Relaxed surfaces of Rb3BaIO6 (R-3c)

Miller indices refer to the conventional cell with roughly a = 10.8 Å, c = 13.1 Å. A slab's termination, or an adsorbate's site, needn't be the most stable one. Unless it was free, the lattice is the bulk crystal's, which may come from another functional.

A (11-20) slab (4 Ba, 4 I, 24 O and 12 Rb atoms), relaxed in r2SCAN:
44
Lattice="7.6018 0 0 -0.0371 10.7373 0 0 0 25.1492" pbc="T T F"
Rb 0.963 0.939 8.108
Rb 2.82 4.429 8.108
O 0.536 6.291 8.321
O 3.209 9.815 8.321
Rb 5.673 8.053 8.428
O 3.399 1.702 9.043
O 0.383 3.667 9.043
O 5.615 0.105 9.23
O 5.769 5.264 9.23
Ba 5.692 2.684 9.829
Ba 1.873 8.053 9.754
I 3.813 0.013 9.86
I 7.571 5.356 9.86
O 1.774 5.463 10.521
O 1.971 10.643 10.521
O 7.205 7.027 10.722
O 4.142 9.079 10.722
O 4.353 0.973 11.421
O 7.031 4.395 11.421
Rb 1.891 2.684 11.515
Rb 4.627 6.15 11.851
Rb 6.72 9.956 11.851
Rb 0.826 6.15 13.298
Rb 2.919 9.956 13.298
Rb 5.692 2.684 13.634
O 0.552 0.973 13.728
O 3.23 4.395 13.728
O 3.404 7.027 14.428
O 0.341 9.079 14.428
O 5.575 5.463 14.628
O 5.772 10.643 14.628
I 0.012 0.013 15.289
Ba 1.891 2.684 15.321
I 3.771 5.356 15.289
Ba 5.673 8.053 15.395
O 1.814 0.105 15.919
O 1.968 5.264 15.919
O 7.2 1.702 16.106
O 4.184 3.667 16.106
Rb 1.873 8.053 16.721
O 4.337 6.291 16.828
O 7.01 9.815 16.828
Rb 4.763 0.939 17.041
Rb 6.621 4.429 17.041

A (11-23) slab (8 Ba, 8 I, 48 O and 24 Rb atoms), relaxed in r2SCAN with the first 30 atoms held:
88
Lattice="7.6018 0 0 0.0186 17.0146 0 0 0 29.0072" pbc="T T F"
Rb 6.736 10.336 12.089
Rb 1.873 16.449 12.089
Ba 5.655 0.872 12.567
O 7.172 5.467 13
O 3.226 13.708 12.962
O 0.5 7.975 13.144
O 1.974 11.344 13.105
I 3.764 11.933 13.416
O 5.553 12.522 13.726
O 7.027 15.89 13.687
O 0.337 1.383 13.831
O 4.301 10.158 13.87
Ba 1.854 5.979 14.265
Rb 5.655 7.416 14.743
Rb 0.791 13.529 14.743
Rb 2.917 2.098 15.007
O 4.138 4.812 14.971
O 1.752 16.382 15.01
I 7.546 0.025 15.114
O 5.757 0.682 15.218
Rb 4.592 14.966 15.22
O 3.371 12.252 15.256
Rb 6.718 3.535 15.485
Rb 1.854 9.649 15.485
Ba 5.655 11.086 15.963
O 3.208 6.907 16.358
O 7.172 15.681 16.397
O 0.482 1.175 16.54
O 1.956 4.543 16.502
I 3.745 5.132 16.812
O 4.428 1.369 8.196
Rb 3.371 15.723 8.196
Rb 5.821 3.786 8.3
I 0.038 13.415 8.295
O 5.859 14.07 8.307
Rb 1.436 9.801 8.428
O 1.907 12.69 8.389
Rb 4.473 11.585 8.731
O 3.764 8.667 8.82
Rb 6.926 0.17 8.853
Ba 5.78 7.715 9.05
Rb 2.18 5.949 9.057
O 7.174 12.004 9.436
O 3.383 3.5 9.541
O 0.553 14.714 9.529
O 2.079 1.06 9.592
I 3.807 1.691 9.936
O 7.101 5.653 10.248
O 5.643 2.272 10.396
O 0.432 8.168 10.418
O 4.405 16.905 10.455
Ba 1.802 12.839 11.017
Rb 0.856 3.189 11.341
Rb 5.631 14.328 11.469
O 1.769 6.143 11.643
O 4.127 11.645 11.551
I 7.585 6.81 11.71
O 5.801 7.477 11.695
Rb 3.069 8.807 11.697
O 3.374 1.99 11.783
Rb 4.646 4.646 11.961
O 6.954 8.906 17.026
O 5.502 5.699 17.139
O 4.253 3.354 17.244
O 0.335 11.361 17.289
Rb 4.803 0.733 17.622
O 3.909 14.763 17.918
Rb 0.495 6.311 18.17
Rb 2.701 12.258 18.447
Rb 1.763 2.679 18.504
Rb 4.482 8.039 18.535
O 1.652 9.297 18.509
I 7.45 9.993 18.488
O 3.301 5.424 18.638
O 5.71 10.688 18.597
Ba 0.205 16.682 18.767
O 6.931 2.211 19.54
O 2.869 0.054 19.575
O 1.776 14.752 19.559
I 3.567 15.332 19.607
Ba 5.03 3.725 19.736
O 7.056 8.594 19.755
Rb 6.591 13.357 19.832
O 5.294 16.029 19.796
O 7.375 3.608 19.885
O 0.424 11.036 20
O 3.964 13.968 20.747
Ba 1.47 9.16 21.006

A (01-12) slab (4 Ba, 4 I, 24 O and 12 Rb atoms), relaxed in r2SCAN with the first 16 atoms held:
44
Lattice="7.6018 0 0 0 10.7636 0 0 0 26.6373" pbc="T T F"
Rb 0.81 1.934 11.39
Rb 4.611 3.448 11.39
O 0.519 6.923 11.625
O 4.32 9.223 11.625
O 3.39 0.884 12.28
O 7.191 4.497 12.28
Ba 5.673 0 13.319
Ba 1.873 5.382 13.319
Rb 5.673 6.896 13.319
Rb 1.873 9.249 13.319
O 0.355 0.884 14.357
O 4.156 4.497 14.357
O 3.226 6.923 15.012
O 7.027 9.223 15.012
Rb 2.936 1.934 15.248
Rb 6.736 3.448 15.248
Ba 1.906 10.497 8.183
Rb 1.984 3.937 8.348
O 0.584 6.266 9.043
O 4.043 9.781 8.986
O 3.077 1.424 9.565
O 7.22 3.804 9.666
Rb 6.627 8.583 9.9
Rb 3.139 7.144 10.094
O 5.83 6.014 10.502
O 5.51 0.64 10.646
I 7.59 5.37 10.596
O 1.956 10.046 10.551
I 3.777 10.746 10.649
O 1.86 4.71 10.869
O 5.687 0.672 15.768
I 7.558 0.012 16.041
O 2.036 4.742 15.992
I 3.769 5.399 15.989
O 5.59 6.1 16.087
O 1.716 10.131 16.135
Rb 4.407 9.001 16.543
Rb 0.919 7.562 16.737
O 0.327 1.578 16.971
O 4.47 3.958 17.072
O 6.962 9.88 17.594
O 3.503 6.364 17.651
Rb 5.562 1.444 18.289
Ba 5.64 5.648 18.455

A (12-32) slab (8 Ba, 8 I, 48 O and 24 Rb atoms), relaxed in r2SCAN with the first 30 atoms held:
88
Lattice="10.7374 0 0 -0.0263 13.1773 0 0 0 28.3186" pbc="T T F"
O 6.318 8.149 12.16
Rb 0.713 8.637 12.17
O 3.682 7.523 12.413
I 5.329 6.578 12.607
I 5.316 13.167 12.607
O 6.977 5.632 12.801
Rb 9.945 4.519 13.044
O 4.34 5.007 13.054
Rb 2.652 2.323 13.286
O 3.669 12.667 13.433
O 5.445 1.558 13.69
O 10.595 1.686 13.871
Rb 4.564 9.871 13.917
O 6.305 12.22 13.938
Ba 8.02 1.086 14.159
Ba 8.007 7.674 14.159
O 5.432 7.074 14.448
O 9.696 9.717 14.381
Rb 0.7 12.066 14.401
O 10.582 7.202 14.629
O 1.595 9.27 14.885
Rb 2.638 6.437 15.033
O 0.95 3.753 15.264
Rb 6.082 4.241 15.275
O 9.051 3.127 15.517
I 10.698 2.182 15.712
I 10.685 8.771 15.712
O 1.608 1.236 15.906
Rb 4.577 0.123 16.148
O 9.709 0.611 16.159
Ba 8.087 3.519 7.368
Rb 0.576 7.63 8.196
Rb 2.321 2.31 8.254
O 6.437 2.453 8.344
O 10.453 2.969 8.344
O 9.633 5.535 8.264
O 1.538 4.971 8.604
O 0.776 12.525 9.036
Rb 6.406 13.149 9.1
O 8.997 11.846 9.312
I 10.642 4.479 9.465
O 1.513 10.128 9.639
I 10.597 11.058 9.722
O 9.762 9.414 9.818
Rb 4.615 9.003 10.23
Rb 8.072 6.717 10.256
O 9.053 4.017 10.354
Rb 9.708 1.283 10.531
O 0.167 6.009 10.634
O 0.96 3.417 10.694
O 5.252 6.164 10.756
Ba 2.74 5.352 10.916
Rb 6.255 3.305 11.024
Ba 2.64 12.304 10.978
O 4.389 0.948 11.269
O 0 11.506 11.498
O 5.141 11.584 11.499
O 6.999 0.416 11.787
Rb 7.852 10.753 11.886
Rb 8.149 11.185 16.432
O 9.028 8.343 16.532
O 0.123 10.353 16.819
O 5.264 10.432 16.82
O 0.901 7.812 17.049
Rb 9.773 5.455 17.294
Ba 2.624 9.633 17.341
Ba 2.55 3.407 17.402
O 0.037 2.596 17.563
O 4.33 5.343 17.625
O 5.123 2.751 17.685
Rb 6.32 7.477 17.788
O 6.974 4.743 17.965
Rb 7.955 2.043 18.062
Rb 0.648 12.934 18.088
O 6.239 12.523 18.501
I 5.404 10.879 18.597
O 3.75 11.809 18.68
I 5.385 4.281 18.853
O 7.004 10.091 19.006
Rb 9.595 8.788 19.219
O 4.488 9.412 19.283
O 3.752 3.789 19.715
O 5.574 5.791 19.975
O 9.591 6.307 19.974
Rb 4.713 1.13 20.123
O 6.394 3.224 20.055
Rb 2.969 6.449 20.065
Ba 7.941 5.241 20.951

A (22-43) slab (10 Ba, 10 I, 60 O and 30 Rb atoms), relaxed in r2SCAN with the first 43 atoms held:
110
Lattice="10.7374 0 0 5.3424 17.8455 0 0 0 27.6018" pbc="T T F"
Ba 13.349 13.774 12.129
O 3.669 0.972 12.283
O 10.774 13.133 12.309
Rb 9.906 15.979 12.273
O 6.292 9.72 12.535
O 5.187 13.227 12.509
Rb 2.625 3.787 12.63
Rb 11.424 10.199 12.63
O 6.305 0.443 12.702
O 6.95 7.13 12.729
I 5.303 8.095 12.702
O 3.656 9.06 12.676
O 15.038 15.747 12.703
Rb 9.919 5.992 12.774
Rb 7.981 12.404 12.774
O 5.419 2.964 12.896
O 4.314 6.471 12.869
Rb 0.7 0.212 13.131
O 10.569 3.058 13.096
O 6.937 15.219 13.122
Ba 7.994 2.417 13.275
I 5.29 14.584 13.849
Ba 7.981 8.905 14.422
O 5.405 8.264 14.601
Rb 4.537 11.11 14.566
O 14.38 13.948 14.575
O 11.661 4.851 14.828
O 10.556 8.358 14.801
Rb 6.056 5.33 14.923
Rb 13.336 16.763 14.923
O 1.582 2.261 15.021
I 10.672 3.226 14.995
O 9.024 4.191 14.968
O 9.67 10.878 14.995
O 6.279 13.42 14.994
Rb 4.55 1.123 15.067
Rb 2.612 7.535 15.067
O 9.683 1.602 15.162
O 5.392 15.94 15.188
O 12.306 10.35 15.414
Rb 11.411 13.188 15.424
O 10.543 16.034 15.388
Ba 7.968 15.393 15.568
O 0.752 1.393 7.763
O 9.06 0.513 7.997
Rb 14.066 13.625 8.211
O 9.591 7.909 8.311
O 7.025 16.897 8.331
Rb 11.371 10.155 8.423
Ba 7.944 12.387 8.371
I 5.311 17.686 8.418
O 10.722 12.977 8.475
Rb 10.049 15.944 8.456
O 15.309 15.999 8.512
O 12.107 7.33 8.574
O 5.816 12.485 8.95
Rb 9.371 3.041 9.149
I 10.539 6.831 9.441
Ba 2.696 1.28 9.54
O 8.989 5.931 9.902
O 5.127 0.302 10.192
O 10.814 0.306 10.198
O 11.51 5.406 10.187
Rb 7.84 8.811 10.294
O 9.073 14.003 10.309
O 11.715 14.655 10.314
Rb 13.186 17.27 10.327
O 9.669 11.42 10.415
O 12.35 12.019 10.416
I 10.701 13.02 10.356
Rb 6.319 14.941 10.417
O 4.38 2.891 10.489
Rb 6.239 5.062 10.734
Rb 4.553 11.001 10.715
Ba 2.802 7.18 10.769
O 5.231 7.937 10.81
O 6.985 2.223 10.861
O 10.751 7.964 10.881
I 5.31 1.621 11.547
I 10.662 9.715 16.152
Rb 0.58 0.261 16.901
O 5.215 3.39 16.905
O 10.757 3.375 16.905
Ba 2.443 4.133 16.864
Rb 9.794 6.304 16.917
O 8.975 9.116 16.859
Rb 7.732 11.706 17.047
O 11.625 8.507 17.242
Rb 4.439 13.882 17.185
Rb 8.11 2.713 17.329
I 10.63 16.16 17.333
O 9.017 17.207 17.305
O 11.726 17.708 17.265
O 9.525 14.57 17.44
O 12.215 15.086 17.429
O 4.411 5.976 17.529
Rb 6.142 8.312 17.52
O 4.885 10.819 17.486
O 10.791 11.093 17.479
O 6.935 5.484 17.784
Ba 13.45 10.258 17.916
I 5.407 4.579 18.3
O 4.931 16.244 18.82
Rb 10.923 13.179 19.145
Ba 13.492 16.718 19.134
Rb 4.745 1.275 19.188
O 3.852 4.072 19.18
O 10.627 16.225 19.234
Rb 7.607 15.913 19.438
O 6.393 3.556 19.455

A (12-35) slab (10 Ba, 10 I, 60 O and 30 Rb atoms), relaxed in r2SCAN with the first 42 atoms held:
110
Lattice="7.6018 0 0 0.0186 27.4394 0 0 0 26.3605" pbc="T T F"
Rb 6.736 1.428 11.362
O 1.771 24.673 11.406
I 7.583 25.339 11.428
O 5.794 26.004 11.45
Rb 0.81 21.809 11.494
O 3.226 4.882 11.811
Rb 4.611 23.294 11.79
Ba 1.873 14.258 11.954
O 0.355 9.644 12.093
O 1.974 2.554 12.246
O 3.39 20.606 12.162
O 7.027 7.137 12.261
Rb 5.673 15.743 12.251
I 3.764 3.177 12.481
O 5.553 3.8 12.716
Rb 1.873 18.05 12.711
O 0.519 26.656 12.701
O 4.156 13.187 12.8
O 7.191 24.149 12.869
Ba 5.673 19.536 13.007
O 4.301 1.472 13.151
Rb 2.936 10.499 13.171
O 1.752 7.79 13.512
I 7.565 8.455 13.534
Rb 6.736 11.984 13.468
Rb 0.791 4.925 13.6
O 5.775 9.12 13.556
Rb 4.592 6.411 13.896
O 3.226 15.438 13.917
Ba 1.873 24.813 14.06
O 0.355 20.2 14.199
O 3.371 3.722 14.268
O 1.974 13.11 14.352
O 7.027 17.693 14.367
Rb 5.673 26.299 14.357
I 3.764 13.733 14.587
Rb 1.854 1.167 14.817
O 0.5 9.772 14.807
O 5.553 14.355 14.822
O 4.156 23.743 14.906
O 7.172 7.266 14.975
Ba 5.655 2.652 15.113
O 2.088 8.412 7.999
Rb 0.546 10.828 7.971
O 7.081 13.49 7.959
O 4.437 24.639 7.961
I 3.831 9.07 8.216
Rb 5.503 22.144 8.255
O 7.59 4.297 8.536
O 5.604 10.017 8.451
O 4.331 19.452 8.685
Rb 2.023 23.87 8.681
Ba 5.826 26.145 8.681
Rb 4.455 12.733 8.825
Rb 3.228 16.922 8.929
O 1.704 14.136 9.192
O 5.901 15.485 9.175
O 4.404 7.631 9.263
Rb 6.895 18.442 9.334
O 7.483 3.222 9.407
I 7.486 14.56 9.371
Ba 2.26 3.896 9.589
O 3.25 10.173 9.614
O 3.245 21.708 9.765
O 7.052 24.075 10.139
O 0.437 26.545 10.051
O 2.046 19.298 10.202
Rb 5.792 5.356 10.359
O 0.508 16.027 10.411
I 3.769 20.022 10.36
O 4.178 2.61 10.723
Rb 1.859 7.603 10.71
O 5.595 20.678 10.706
O 7.087 13.48 10.794
Ba 5.75 9.286 10.882
Rb 2.928 27.394 11.079
O 4.383 18.308 11.151
O 4.266 12.036 15.208
Rb 2.959 20.95 15.181
Rb 0.624 15.337 15.598
O 1.787 18.323 15.642
I 7.564 18.991 15.618
O 5.82 19.66 15.741
Rb 4.697 16.757 15.95
Rb 6.763 22.37 16.134
O 3.123 25.979 16.224
Rb 5.565 9.458 16.283
Ba 2.115 8.165 16.371
O 3.287 14.288 16.355
O 0.334 3.305 16.551
O 3.838 6.502 16.644
Rb 0.979 11.79 16.607
O 1.949 23.731 16.581
I 3.776 24.22 16.645
O 6.836 0.681 16.697
O 0.617 20.248 16.927
O 7.277 17.774 17.083
O 5.377 25.033 17.139
Rb 2.983 4.11 17.199
Rb 6.274 6.029 17.263
O 3.011 10.115 17.466
O 4.198 22.682 17.514
O 5.575 2.779 17.729
I 7.425 2.057 17.83
Ba 4.245 12.187 17.825
Rb 0.475 25.841 17.777
O 1.566 1.271 17.866
O 6.384 11.505 18.049
Rb 4.145 0.294 18.139
Ba 1.74 18.51 18.13

A (12-35) slab (10 Ba, 10 I, 60 O and 30 Rb atoms), relaxed in r2SCAN with the first 42 atoms held:
110
Lattice="7.6018 0 0 0.0186 27.4394 0 0 0 26.2914" pbc="T T F"
Rb 2.917 4.171 11.135
Rb 6.718 5.656 11.431
O 1.734 1.461 11.475
I 7.546 2.127 11.497
O 5.757 2.792 11.519
Rb 0.791 26.037 11.563
Rb 4.573 0.082 11.859
O 3.208 9.109 11.88
Ba 1.854 18.485 12.024
O 0.337 13.871 12.162
O 3.371 24.833 12.231
O 1.956 6.782 12.315
O 7.009 11.365 12.33
Rb 5.655 19.97 12.32
I 3.745 7.404 12.55
O 0.482 3.444 12.77
O 5.535 8.027 12.785
Rb 1.854 22.278 12.78
O 7.154 0.937 12.938
O 4.138 17.415 12.869
Ba 5.655 23.763 13.077
O 4.282 5.699 13.22
Rb 2.917 14.726 13.241
Rb 6.718 16.211 13.537
O 1.734 12.017 13.581
I 7.546 12.682 13.603
O 5.757 13.347 13.625
Rb 0.773 9.153 13.669
Rb 4.573 10.638 13.965
O 3.208 19.665 13.986
Ba 1.835 1.601 14.129
O 3.353 7.95 14.337
O 0.337 24.427 14.268
Rb 5.636 3.087 14.426
O 1.956 17.337 14.421
O 7.009 21.92 14.436
I 3.745 17.96 14.656
Rb 1.835 5.394 14.886
O 0.482 14 14.876
O 5.535 18.583 14.891
O 4.119 0.531 14.975
O 7.154 11.493 15.044
O 7.047 18.24 8.065
O 0.595 20.658 8.21
Rb 0.735 16.014 8.536
Rb 5.727 26.241 8.454
O 3.726 2.996 8.63
Ba 5.885 2.877 8.671
O 4.392 23.882 8.731
Rb 2.055 0.95 8.828
O 5.442 14.642 8.802
Rb 3.292 21.224 8.783
O 1.802 13.184 8.888
I 3.623 13.888 8.879
O 7.385 8.257 9.367
Rb 4.685 17.392 9.408
O 1.79 18.591 9.407
I 0.037 19.369 9.398
Rb 7.011 22.786 9.376
O 0.44 9.496 9.517
Ba 2.195 7.767 9.611
O 5.918 20.089 9.565
O 4.322 12.371 9.692
O 3.341 26.099 9.849
Ba 6.96 13.034 10.017
O 0.372 3.36 10.131
O 7.021 0.856 10.175
O 3.179 15.05 10.213
O 2.051 23.729 10.191
I 3.781 24.35 10.416
Rb 5.556 9.809 10.565
O 7.185 18.038 10.733
O 4.2 6.841 10.818
O 5.61 25.009 10.839
O 0.592 20.485 10.889
Rb 2.125 11.404 11.013
O 4.353 22.654 11.146
Ba 5.689 6.907 15.037
Rb 2.931 25.229 15.213
O 4.281 16.252 15.345
Rb 0.675 19.695 15.536
O 1.778 22.573 15.718
I 7.542 23.227 15.685
O 5.793 23.875 15.814
Rb 4.675 21.028 15.973
O 3.084 2.803 16.235
Rb 5.361 13.5 16.166
Rb 6.73 26.639 16.152
Rb 0.803 16.096 16.429
O 0.354 7.622 16.542
Ba 1.998 12.445 16.46
O 3.247 18.456 16.468
O 1.895 0.531 16.625
I 3.738 1.029 16.719
O 6.846 4.993 16.733
O 3.869 10.988 16.73
O 0.58 24.508 16.981
Rb 3.006 8.467 17.144
O 5.369 1.846 17.166
O 7.284 22.015 17.166
Rb 6.261 10.143 17.278
O 4.194 26.903 17.555
O 5.58 7.143 17.686
O 2.688 14.64 17.667
Rb 0.447 2.675 17.796
I 7.423 6.395 17.833
Ba 4.066 16.407 17.788
O 1.567 5.623 17.91
Rb 4.149 4.588 18.086
Ba 1.757 22.855 18.183

A (21-34) slab (10 Ba, 10 I, 60 O and 30 Rb atoms), relaxed in r2SCAN with the first 41 atoms held:
110
Lattice="7.6018 0 0 0.0371 24.0564 0 0 0 27.7589" pbc="T T F"
Rb 6.755 5.843 11.891
O 7.064 18.327 11.856
O 7.191 0.894 12.106
O 0.393 20.79 12.352
O 0.519 3.357 12.603
Rb 0.828 15.841 12.567
Rb 1.891 11.895 12.754
O 3.408 14.505 12.896
O 1.993 6.697 13.04
O 3.245 9.057 13.231
Rb 4.629 17.196 13.243
O 1.789 18.628 13.234
Ba 1.873 1.222 13.43
I 3.782 7.236 13.43
Ba 5.692 13.25 13.43
I 7.602 19.264 13.43
O 4.32 5.414 13.629
O 5.812 19.9 13.626
Rb 2.973 21.331 13.617
O 5.572 7.775 13.821
O 4.193 24.023 13.965
Rb 5.673 2.577 14.106
O 7.046 11.115 14.258
Rb 6.774 22.687 14.293
O 7.209 17.738 14.508
O 0.374 13.578 14.754
Rb 0.81 8.629 14.969
O 0.537 20.201 15.005
Rb 1.873 4.682 15.156
O 3.39 7.292 15.298
O 2.011 23.541 15.442
O 3.226 1.845 15.633
Rb 4.611 9.984 15.645
O 1.771 11.416 15.636
I 3.764 0.024 15.832
Ba 5.673 6.038 15.832
I 7.583 12.052 15.832
Ba 1.891 18.066 15.832
O 5.794 12.688 16.028
Rb 2.954 14.119 16.019
O 4.338 22.259 16.031
O 2.249 20.758 8.129
Rb 2.246 2.631 8.227
O 3.222 23.215 8.22
Ba 6.16 3.761 8.268
O 4.118 4.587 8.468
Rb 4.314 7.283 8.612
O 1.881 8.975 8.568
I 0.015 9.621 8.645
Ba 2.284 15.737 8.562
O 5.874 10.432 8.765
Rb 3.339 11.393 8.815
I 3.733 21.568 8.815
O 5.508 22.126 8.873
O 4.262 14.54 9.111
O 4.438 19.802 9.176
O 7.103 1.566 9.411
Rb 6.706 12.998 9.547
Rb 0.701 23.231 9.524
O 7.066 8.133 9.594
Rb 5.688 17.367 9.696
O 0.505 3.97 9.999
O 0.583 10.694 10.087
O 2.022 14.067 10.455
Rb 1.951 19.196 10.538
Rb 4.589 0.62 10.613
O 3.3 21.808 10.597
O 1.795 1.741 10.829
O 3.259 16.353 10.766
I 0.008 2.446 11.024
I 3.816 14.5 11.027
O 5.848 3.109 11.135
Ba 1.799 8.288 11.092
O 4.319 12.695 11.138
Rb 3.176 4.408 11.193
Ba 5.805 20.865 11.186
O 5.586 15.06 11.399
O 4.15 7.227 11.539
Rb 5.676 9.702 11.804
O 5.557 0.534 16.236
O 4.309 16.799 16.182
Rb 5.599 19.664 16.433
O 7.025 4.009 16.618
O 7.173 10.533 16.884
O 0.316 6.51 17.052
Rb 7.014 15.403 17.066
O 0.519 12.967 17.391
Rb 0.931 1.727 17.528
Rb 1.885 21.63 17.518
O 3.351 0.071 17.686
O 2.167 16.279 17.794
O 1.728 4.376 17.957
I 3.958 16.814 17.996
O 3.285 18.558 18.092
Rb 4.467 3.044 18.162
I 7.565 4.976 18.25
O 6.919 20.964 18.246
O 5.715 5.633 18.331
O 3.906 9.965 18.44
Ba 1.828 10.739 18.38
Ba 5.694 23.11 18.387
Rb 2.903 6.781 18.474
O 4.4 15.098 18.458
O 5.574 17.427 18.613
Rb 5.504 12.212 18.696
Rb 6.289 8.202 19.022
O 7.1 3.484 19.229
O 7.501 21.66 19.429
O 0.442 6.084 19.654
Rb 7.293 19.053 20.009

A (21-34) slab (10 Ba, 10 I, 60 O and 30 Rb atoms), relaxed in r2SCAN with the first 41 atoms held:
110
Lattice="7.6018 0 0 0.0371 24.0564 0 0 0 27.7589" pbc="T T F"
Rb 6.755 5.843 11.891
O 7.064 18.327 11.856
O 7.191 0.894 12.106
O 0.393 20.79 12.352
O 0.519 3.357 12.603
Rb 0.828 15.841 12.567
Rb 1.891 11.895 12.754
O 3.408 14.505 12.896
O 1.993 6.697 13.04
O 3.245 9.057 13.231
Rb 4.629 17.196 13.243
O 1.789 18.628 13.234
Ba 1.873 1.222 13.43
I 3.782 7.236 13.43
Ba 5.692 13.25 13.43
I 7.602 19.264 13.43
O 4.32 5.414 13.629
O 5.812 19.9 13.626
Rb 2.973 21.331 13.617
O 5.572 7.775 13.821
O 4.193 24.023 13.965
Rb 5.673 2.577 14.106
O 7.046 11.115 14.258
Rb 6.774 22.687 14.293
O 7.209 17.738 14.508
O 0.374 13.578 14.754
Rb 0.81 8.629 14.969
O 0.537 20.201 15.005
Rb 1.873 4.682 15.156
O 3.39 7.292 15.298
O 2.011 23.541 15.442
O 3.226 1.845 15.633
Rb 4.611 9.984 15.645
O 1.771 11.416 15.636
I 3.764 0.024 15.832
Ba 5.673 6.038 15.832
I 7.583 12.052 15.832
Ba 1.891 18.066 15.832
O 5.794 12.688 16.028
Rb 2.954 14.119 16.019
O 4.338 22.259 16.031
O 2.234 20.778 8.144
Rb 2.251 2.615 8.229
O 3.222 23.228 8.232
Ba 6.161 3.761 8.27
O 4.118 4.586 8.464
Rb 4.312 7.287 8.608
O 1.879 8.974 8.567
I 7.612 9.616 8.646
Ba 2.286 15.725 8.551
O 5.867 10.421 8.768
Rb 3.335 11.398 8.816
I 3.729 21.577 8.82
O 5.505 22.135 8.882
O 4.266 14.532 9.111
O 4.433 19.807 9.158
O 7.105 1.566 9.411
Rb 6.706 12.997 9.543
Rb 0.695 23.227 9.529
O 7.067 8.124 9.593
Rb 5.687 17.359 9.688
O 0.507 3.969 9.999
O 0.576 10.688 10.09
O 2.023 14.062 10.453
Rb 1.955 19.19 10.535
Rb 4.593 0.615 10.617
O 3.306 21.807 10.605
O 1.796 1.74 10.832
O 3.259 16.35 10.76
I 0.009 2.446 11.023
I 3.817 14.497 11.026
O 5.849 3.109 11.133
Ba 1.8 8.289 11.091
O 4.322 12.691 11.143
Rb 3.177 4.408 11.19
Ba 5.808 20.848 11.174
O 5.588 15.059 11.401
O 4.151 7.227 11.54
Rb 5.673 9.703 11.799
O 5.557 0.533 16.24
O 4.304 16.801 16.186
Rb 5.596 19.659 16.429
O 7.024 4.009 16.62
O 7.174 10.534 16.886
O 0.315 6.508 17.054
Rb 7.008 15.402 17.055
O 0.519 12.967 17.392
Rb 0.927 1.726 17.525
Rb 1.886 21.629 17.508
O 3.351 0.069 17.687
O 2.163 16.281 17.798
O 1.727 4.373 17.959
I 3.955 16.816 18.001
O 3.279 18.56 18.102
Rb 4.468 3.041 18.161
O 6.921 20.955 18.242
I 7.564 4.974 18.252
O 5.715 5.631 18.335
O 3.909 9.967 18.443
Ba 1.829 10.742 18.374
Ba 5.69 23.103 18.384
Rb 2.902 6.78 18.476
O 4.397 15.101 18.465
O 5.575 17.429 18.609
Rb 5.507 12.216 18.697
Rb 6.294 8.199 19.024
O 7.1 3.481 19.229
O 7.5 21.644 19.424
O 0.443 6.081 19.656
Rb 7.36 19.016 19.969

A (21-34) slab (10 Ba, 10 I, 60 O and 30 Rb atoms), relaxed in r2SCAN with the first 40 atoms held:
110
Lattice="7.6018 0 0 0.0371 24.0564 0 0 0 28.6574" pbc="T T F"
O 4.282 0.622 12.125
O 5.775 15.108 12.122
Rb 2.936 16.539 12.114
O 5.535 2.982 12.317
O 4.156 19.231 12.461
Rb 5.673 21.841 12.603
O 7.009 6.322 12.754
Rb 6.736 17.894 12.79
O 7.172 12.945 13.005
O 0.337 8.785 13.251
Rb 0.773 3.836 13.466
O 0.5 15.408 13.501
Rb 1.873 23.946 13.653
O 3.353 2.5 13.794
O 1.974 18.748 13.938
Rb 4.573 5.192 14.142
O 1.734 6.623 14.133
O 3.226 21.109 14.13
Ba 5.636 1.245 14.329
I 7.546 7.259 14.329
Ba 1.854 13.273 14.329
I 3.764 19.287 14.329
O 5.757 7.895 14.525
Rb 2.917 9.327 14.516
O 4.301 17.466 14.528
O 5.553 19.827 14.719
O 4.138 12.019 14.863
Rb 5.655 14.629 15.005
Rb 6.718 10.682 15.192
O 7.027 23.167 15.156
O 7.154 5.733 15.407
O 0.318 1.573 15.653
O 0.482 8.196 15.903
Rb 0.791 20.681 15.868
Rb 1.854 16.734 16.055
O 3.371 19.344 16.196
O 1.956 11.536 16.34
O 3.208 13.896 16.532
Rb 4.592 22.036 16.544
O 1.752 23.467 16.535
O 7.605 21.147 7.837
Rb 1.547 18.588 8.565
O 1.024 23.624 8.813
Rb 5.072 20.046 8.889
Ba 1.915 1.775 8.989
Rb 2.04 14.37 9.086
O 3.671 16.744 9.201
O 1.94 8.946 9.34
O 3.045 11.326 9.366
Ba 5.712 15.834 9.404
O 2.149 21.155 9.452
I 0.353 21.887 9.472
O 6.206 22.554 9.646
O 4.238 7.856 9.906
I 3.549 9.632 9.861
O 5.331 10.19 9.872
Rb 3.708 23.226 9.887
O 4.144 2.32 10.039
Rb 5.364 5.087 10.348
O 7.022 13.612 10.333
O 7.388 20.245 10.357
Rb 0.49 11.147 10.602
Rb 6.741 0.889 10.724
O 0.368 16.031 10.877
O 0.74 22.604 11.237
Rb 1.92 6.857 11.34
O 1.952 1.881 11.471
Rb 4.566 12.552 11.647
O 3.202 4.237 11.709
O 3.314 9.743 11.687
O 1.744 13.822 11.737
I 3.729 2.452 11.923
Ba 5.809 8.571 11.915
I 7.552 14.494 11.922
Ba 1.83 20.368 11.948
I 7.54 0.025 16.735
Ba 1.682 5.948 16.742
I 3.761 12.066 16.734
Ba 5.697 18.207 16.71
O 5.747 0.696 16.92
O 4.288 10.282 16.949
Rb 2.925 1.967 17.01
O 4.177 4.776 16.971
O 5.538 12.638 17.187
Rb 5.571 7.661 17.317
O 6.788 15.971 17.421
O 7.16 22.543 17.78
Rb 0.749 13.63 17.934
Rb 7 3.371 18.055
O 0.468 0.907 18.324
Rb 2.127 9.432 18.309
O 0.14 18.33 18.3
O 3.346 12.198 18.618
O 2.16 4.329 18.786
I 3.942 4.887 18.796
O 3.252 6.663 18.751
Rb 3.82 15.349 18.77
O 1.322 16.021 19.011
I 7.175 16.688 19.186
O 5.378 17.42 19.205
O 4.446 3.192 19.292
O 5.55 5.573 19.317
Ba 1.815 22.741 19.253
O 3.857 21.831 19.456
Rb 5.45 0.148 19.571
Ba 5.576 12.743 19.669
O 6.503 14.951 19.845
Rb 2.456 18.529 19.768
Rb 5.981 19.987 20.093
O 7.524 17.428 20.82
